Relaxed point defects in KPdNb3O9 (Pnc2)

Each is one defect in a periodic cell, named by the atoms that it adds and removes. Nearby atoms may have rearranged, and its site needn't be the most stable one. Unless it was free, the lattice is the bulk crystal's, which may come from another functional.

One K vacancy (K7Nb24O72Pd8, charge +1), loosely relaxed in r2SCAN:
111
Lattice="8.8442 0 7.9021 -8.8442 0 7.9021 0 -10.1191 7.9021" pbc="T T T"
O 0.625 -1.944 3.963
O -2.005 -0.595 3.992
Pd 0.002 -0.019 3.961
O -0.814 -3.782 5.295
O 4.443 -0.045 5.388
O 2.058 -3.874 5.654
O -3.359 -2.639 5.931
Nb -2.506 -4.566 6.022
Nb 0.71 -2.597 6.02
Nb -2.748 -0.914 6.083
O 2.019 -1.239 6.173
Nb 6.195 -0.544 6.179
O -0.804 -1.146 6.385
O -0.603 -7.016 7.933
O 1.955 -5.656 7.859
Pd -0.034 -5.081 7.889
O -2.02 -4.496 7.888
O 0.536 -3.138 7.88
O -3.088 -0.623 7.863
O 5.703 -0.561 7.94
K -5.202 -2.741 8.008
K 3.664 -2.619 7.996
O -0.789 -1.223 9.234
O 0.743 -8.91 9.285
O 8.058 -1.239 9.279
O -4.431 -5.1 9.392
O 4.405 -5.001 9.354
O 1.992 -1.189 9.523
O -2.036 -8.938 9.648
O -6.822 -1.192 9.559
O 3.164 -7.613 9.861
O -3.218 -2.552 9.87
O 5.668 -2.519 9.881
Nb 2.659 -9.493 9.984
Nb 2.743 -5.731 10.042
O 2.014 -3.825 10.047
Nb -8.192 -2.488 9.989
Nb 0.65 -2.513 9.965
Nb -2.615 -0.71 9.97
Nb 6.201 -0.65 10.024
Nb -0.62 -7.679 10.105
O -2.033 -6.337 10.11
Nb -6.169 -5.705 10.129
Nb -2.735 -4.485 10.126
Nb 6.119 -4.446 10.1
O -6.786 -3.806 10.073
O 0.771 -6.263 10.39
O -0.809 -3.851 10.363
O 8.067 -3.856 10.367
O -4.421 -0.026 10.394
O 4.394 -0.038 10.374
O 1.989 -9.55 11.821
K -3.719 -7.75 11.82
O 3.137 -5.658 11.843
Pd -0.026 -5.041 11.795
K 3.62 -2.44 11.839
O 0.614 -1.96 11.849
O -1.974 -0.632 11.806
Pd 0.012 -0.028 11.833
K 5.202 -7.756 11.852
O -5.706 -5.655 11.905
O -3.146 -4.46 11.919
O 5.672 -4.472 11.876
K -5.17 -2.406 11.912
O -0.625 -8.23 11.978
O -8.109 -6.26 13.238
O 0.741 -6.231 13.203
O -0.799 -3.86 13.227
O -4.292 -10.026 13.309
O -2.051 -6.369 13.35
O 6.799 -6.324 13.513
O 2.042 -3.877 13.493
O -5.721 -7.597 13.76
O 3.162 -7.59 13.77
Nb 2.724 -5.68 13.924
Nb 0.716 -2.553 13.916
O -3.243 -2.525 13.908
Nb -6.012 -9.5 14.045
Nb 2.788 -9.498 14.007
O 6.798 -8.839 14.022
Nb 8.344 -7.588 13.992
Nb -6.118 -5.732 13.982
Nb -2.614 -4.281 13.976
O 2.109 -1.264 14.014
O -2.427 -7.614 14.123
Nb -0.443 -7.475 14.075
O -8.032 -8.975 14.349
O 0.774 -8.954 14.314
O -0.779 -1.231 14.323
O -4.37 -5.103 14.354
O 4.459 -5.114 14.367
Pd -0.059 -10.098 15.732
O 2.012 -5.619 15.732
O -5.688 -9.551 15.826
O 3.164 -9.509 15.793
Pd 0.055 -5.018 15.799
O -1.934 -4.457 15.769
O 0.641 -3.092 15.784
Pd -0.006 -0.029 15.778
K 5.224 -7.474 15.909
O -0.437 -6.946 15.907
O 0.754 -8.921 17.154
O -2.055 -8.942 17.503
O 3.167 -7.61 17.761
Nb 2.57 -9.465 17.884
Nb -0.723 -7.672 17.91
O -2.028 -6.299 18.034
O 0.775 -6.263 18.306
O 2.01 -9.557 19.735
Pd -0.002 -5.046 19.707
O -0.564 -8.21 19.781

One K vacancy (K15Nb48O144Pd16, charge -1), relaxed in r2SCAN:
223
Lattice="-8.8442 -10.1191 7.9021 8.8442 -10.1191 7.9021 -8.8442 10.1191 7.9021" pbc="T T T"
O -0.778 -1.232 1.362
Nb 0.66 -2.474 2.097
O -1.987 -0.597 3.931
O -3.16 -4.441 3.977
O 0.609 -1.929 3.967
K -3.65 2.392 4.021
O 0.768 -6.291 5.323
O -0.767 -3.825 5.313
O -4.421 -0.001 5.408
O -2.012 -6.224 5.593
O 2.04 -3.871 5.62
O 3.207 -7.58 5.923
O -3.185 -2.537 5.924
O -5.639 2.537 5.924
Nb 2.609 -5.722 6.044
Nb 0.661 -2.576 6.046
Nb -6.221 4.402 6.049
Nb -0.691 -7.535 6.081
Nb -6.19 -5.732 6.077
Nb -2.61 -4.408 6.072
O -6.789 -1.26 6.138
O -2.048 1.26 6.137
Nb -2.714 -0.631 6.15
Nb -6.127 0.63 6.152
O 4.418 -5.061 6.443
O -4.422 -5.026 6.441
O -0.774 -1.199 6.428
O -5.698 -9.542 7.942
O 3.167 -9.51 7.927
O -0.575 -6.958 7.926
O -6.869 -5.653 7.889
O 2 -5.649 7.886
Pd 0.021 -5.033 7.9
O -1.963 -4.424 7.891
O -8.24 -3.127 7.918
O 0.63 -3.109 7.919
O -3.161 -0.597 7.926
O -5.679 0.605 7.927
O -6.857 4.458 7.881
O -8.235 6.985 7.918
K 5.196 -7.447 7.974
K -5.187 -2.651 7.977
K -3.649 2.669 7.972
O -0.767 -11.351 9.263
O -8.076 -8.891 9.267
O 0.781 -8.892 9.261
O -9.615 -1.227 9.26
O -0.764 -1.22 9.262
O -8.071 1.233 9.261
O 4.416 -5.061 9.362
O -4.43 -5.002 9.357
O -4.419 5.054 9.357
O -6.813 -11.31 9.583
O 2.042 -11.304 9.577
O -2.039 -8.942 9.571
O 6.811 -8.929 9.582
O -6.809 -1.182 9.578
O -2.029 1.193 9.572
O -3.199 -12.648 9.877
O 5.643 -12.636 9.87
O -5.657 -7.599 9.884
O 3.211 -7.594 9.873
O -3.189 -2.506 9.872
O -5.641 2.523 9.868
Nb 0.659 -12.592 10.004
Nb -2.629 -10.775 9.995
Nb 6.22 -10.771 10
Nb 2.614 -9.452 10
Nb -6.205 -9.449 9.986
Nb -9.491 -7.633 10.007
Nb -0.696 -7.641 9.963
Nb -8.186 -2.484 10.005
Nb 0.663 -2.473 10.007
Nb -2.615 -0.653 9.999
Nb -6.224 0.661 9.999
Nb -9.505 2.479 10.005
O -10.898 -6.317 10.092
O -2.032 -6.29 10.127
Nb -6.103 -5.7 10.075
Nb 2.704 -5.692 10.113
Nb -2.719 -4.428 10.091
O -6.804 -3.804 10.092
O 2.063 -3.791 10.094
O -10.899 3.802 10.089
Nb -6.126 4.431 10.102
O -6.788 6.316 10.089
O -4.424 -10.138 10.42
O 4.419 -10.118 10.4
O -8.062 -6.254 10.373
O 0.783 -6.262 10.374
O -9.634 -3.851 10.376
O -0.773 -3.84 10.376
O -4.419 0.008 10.398
O -8.062 3.854 10.375
O -9.621 6.26 10.376
O -1.984 -10.718 11.829
Pd -8.839 -10.118 11.844
Pd 0.001 -10.114 11.841
O -6.857 -9.522 11.827
O 1.992 -9.512 11.836
O -0.608 -8.185 11.85
Pd -8.845 -5.056 11.801
Pd 0.01 -5.051 11.8
O -10.831 -0.602 11.828
O -1.984 -0.591 11.834
Pd -8.846 0.007 11.845
O -6.856 0.607 11.832
Pd -8.841 5.058 11.808
O -3.167 -14.578 11.876
K -5.19 -12.511 11.922
K 3.661 -12.519 11.933
O 0.613 -12.046 11.87
O -9.448 -8.187 11.872
K -3.652 -7.727 11.878
O -5.678 -5.659 11.862
O 3.17 -5.667 11.885
O -12.013 -4.452 11.881
O -3.162 -4.436 11.872
K -5.187 -2.393 11.919
O -8.236 -1.922 11.869
O 0.615 -1.92 11.872
O -9.455 1.935 11.869
K -3.649 2.392 11.926
O -5.678 4.449 11.877
K -12.498 2.395 11.969
O 0.775 -16.399 13.223
O -0.778 -13.947 13.212
O -8.069 -6.286 13.209
O 0.778 -6.286 13.21
O -9.615 -3.827 13.211
O -0.768 -3.823 13.21
O -4.417 -10.121 13.305
O -13.268 -0.015 13.309
O -4.424 0.005 13.309
O -2.033 -16.364 13.528
O 2.032 -14.005 13.537
O -10.878 -6.242 13.528
O -2.039 -6.241 13.515
O -6.807 -3.87 13.52
O 2.043 -3.871 13.533
O -3.201 -12.659 13.819
O -5.633 -7.577 13.809
O -12.041 -2.537 13.821
O -3.199 -2.528 13.823
O -14.519 2.532 13.793
Nb -2.626 -14.525 13.949
Nb 0.663 -12.711 13.95
Nb -0.659 -7.536 13.932
Nb -6.216 -5.714 13.935
Nb -2.615 -4.391 13.94
Nb -0.64 -17.651 13.955
O -6.786 -11.373 14.035
Nb -6.12 -9.484 14.043
O -2.051 -8.861 14.032
Nb -9.499 -7.534 13.951
Nb -11.464 -4.393 13.95
Nb -8.187 -2.578 13.952
Nb 0.663 -2.572 13.957
O -15.637 -1.255 14.04
O -6.79 -1.257 14.04
O -10.889 1.246 14.025
O -2.046 1.264 14.038
Nb -2.711 -10.752 14.051
Nb -11.566 -0.618 14.072
Nb -2.719 -0.617 14.054
Nb -14.953 0.642 14.071
Nb -6.132 0.636 14.057
O -0.776 -11.325 14.326
O -8.057 -8.908 14.326
O 0.781 -8.912 14.324
O -4.419 -5.05 14.341
O -9.626 -1.206 14.328
O -0.784 -1.204 14.329
O -8.064 1.21 14.326
O -13.263 -5.058 14.354
O -0.61 -17.105 15.823
Pd -0.008 -15.174 15.799
O -1.996 -14.578 15.784
O -3.162 -10.725 15.824
Pd -8.836 -10.111 15.756
Pd 0.001 -10.118 15.754
O -5.677 -9.503 15.821
O -9.447 -6.985 15.818
O -0.614 -6.992 15.806
O -6.848 -5.657 15.77
Pd -8.836 -5.057 15.792
Pd -0.004 -5.063 15.791
O -10.825 -4.456 15.783
O -1.989 -4.458 15.775
O -8.227 -3.129 15.818
O -12.012 -0.641 15.842
O -3.167 -0.597 15.829
Pd -8.843 0.003 15.756
Pd -0.003 -0.001 15.76
K -5.189 -12.786 15.874
K -3.649 -7.443 15.869
K -14.036 -2.669 15.879
K -5.187 -2.666 15.875
O -8.064 -8.881 17.163
O -4.419 -5.054 17.261
O -6.801 -11.296 17.477
O -2.037 -8.934 17.472
O -3.205 -12.641 17.772
O -5.634 -7.591 17.777
Nb -2.615 -10.78 17.9
Nb -6.216 -9.454 17.9
Nb -9.494 -7.636 17.904
Nb -2.728 -14.552 18.005
O -10.893 -6.318 17.991
Nb -6.119 -5.684 18.013
Nb -11.559 -4.429 18.005
Nb -2.714 -4.424 18.012
O -6.788 -3.798 17.993
O -4.416 -10.116 18.3
O -8.056 -6.26 18.28
O -9.621 -3.856 18.28
Pd -8.838 -10.112 19.748
O -6.851 -9.518 19.729
Pd -8.839 -5.058 19.713
K -5.185 -12.506 19.829
O -9.445 -8.183 19.77
O -5.675 -5.659 19.787
O -8.062 -8.918 22.236
